Relaxed point defects in As2Te3 (R-3m)

Each is one defect in a periodic cell, named by the atoms that it adds and removes. Nearby atoms may have rearranged, and its site needn't be the most stable one. Unless it was free, the lattice is the bulk crystal's, which may come from another functional.

Po in place of one As atom (As19PoTe30, charge +1), loosely relaxed in r2SCAN+rVV10:
50
Lattice="10.1192 -3.5054 0 -4.0477 2.3369 -9.9882 0 14.0216 0" pbc="T T T"
Te -4.033 2.335 -9.966
As -2.014 8.161 -8.189
As 2.018 8.199 -8.198
As 6.068 8.151 -8.181
As 6.148 1.143 -8.119
Po 2.031 1.199 -8.094
As 4.103 4.724 -8.127
As -0.01 4.757 -8.13
As -0.044 11.615 -8.117
As 4.085 11.642 -8.142
As -2.079 15.171 -8.132
Te -0.032 7.069 -6.561
Te 4.061 7.065 -6.569
Te -2.056 10.493 -6.561
Te 2.014 10.511 -6.563
Te 6.051 10.499 -6.556
Te -2.012 3.543 -6.529
Te 6.076 3.548 -6.546
Te 4.212 -0.08 -6.419
Te 2.009 3.744 -6.385
Te -0.168 13.933 -6.431
Te -0.027 2.305 -3.493
Te 4.065 2.279 -3.48
Te 8.108 2.32 -3.476
Te 6.084 5.807 -3.481
Te 2.064 5.854 -3.503
Te 6.096 -1.202 -3.41
Te 0.001 9.349 -3.437
Te 8.083 9.318 -3.409
Te 4.056 9.356 -3.435
Te 2.036 12.83 -3.439
As 0.016 4.727 -1.956
As 1.964 1.199 -1.923
As 4.075 4.655 -1.88
As 8.095 4.663 -1.861
As 6.063 8.143 -1.888
As 2.033 8.219 -1.882
As 8.05 -2.308 -1.825
As 6.053 1.177 -1.841
As 0 11.694 -1.818
As 4.019 11.701 -1.802
Te 8.16 0.036 -0.04
Te 4.001 0.05 -0.026
Te 2.031 3.502 -0.008
Te 6.068 3.515 -0.022
Te -0.008 7.006 -0.023
Te 4.04 7.003 -0.013
Te 8.094 7.005 -0.005
Te 6.066 10.445 -0.025
Te 2.03 10.518 -0.007

Po in place of one As atom (As19PoTe30, charge -1), relaxed in r2SCAN+rVV10:
50
Lattice="10.1192 -3.5054 0 -4.0477 2.3369 -9.9882 0 14.0216 0" pbc="T T T"
Te -1.985 5.794 -9.982
Te 6.094 -1.161 -9.881
Te 4.076 9.34 -9.938
Te 0.053 9.369 -9.923
Te -1.989 12.862 -9.934
As 6.061 8.095 -8.309
As -1.945 8.157 -8.253
As 6.212 1.108 -8.152
Po 2.046 1.257 -8.154
As 2.094 8.301 -8.241
As 4.277 11.712 -8.053
As -2.016 15.029 -8.097
As -0.028 4.742 -7.928
As -0.058 11.607 -7.927
As 4.002 4.625 -7.736
Te -0.086 7.057 -6.594
Te -2.047 3.55 -6.487
Te 6.073 3.541 -6.46
Te 4.106 7.074 -6.534
Te -2.029 10.456 -6.536
Te 2.033 10.466 -6.494
Te 6.109 10.542 -6.478
Te 4.165 -0.01 -6.412
Te -0.132 14.048 -6.325
Te 1.965 3.951 -6.013
Te -0.005 2.328 -3.651
Te 2.054 5.978 -3.552
Te 4.071 9.246 -3.598
Te 8.132 9.209 -3.613
Te 2.028 12.782 -3.582
Te 6.12 -1.229 -3.456
Te 4.085 2.28 -3.505
Te 8.114 2.302 -3.507
Te 6.099 5.691 -3.508
Te 0.041 9.336 -3.377
As 1.989 1.233 -2.162
As 0.071 4.723 -2.11
As 6.052 8.284 -2.088
As 0.027 11.697 -2.002
As 4.117 11.637 -1.877
As 7.981 -2.298 -1.773
As 6.032 1.104 -1.807
As 4.2 4.634 -1.801
As 8.026 4.617 -1.823
As 1.869 8.121 -1.745
Te 6.081 10.394 -0.254
Te 4.008 -0.042 -0.159
Te 8.148 -0.008 -0.12
Te 6.069 3.478 -0.109
Te 10.077 3.484 -0.045
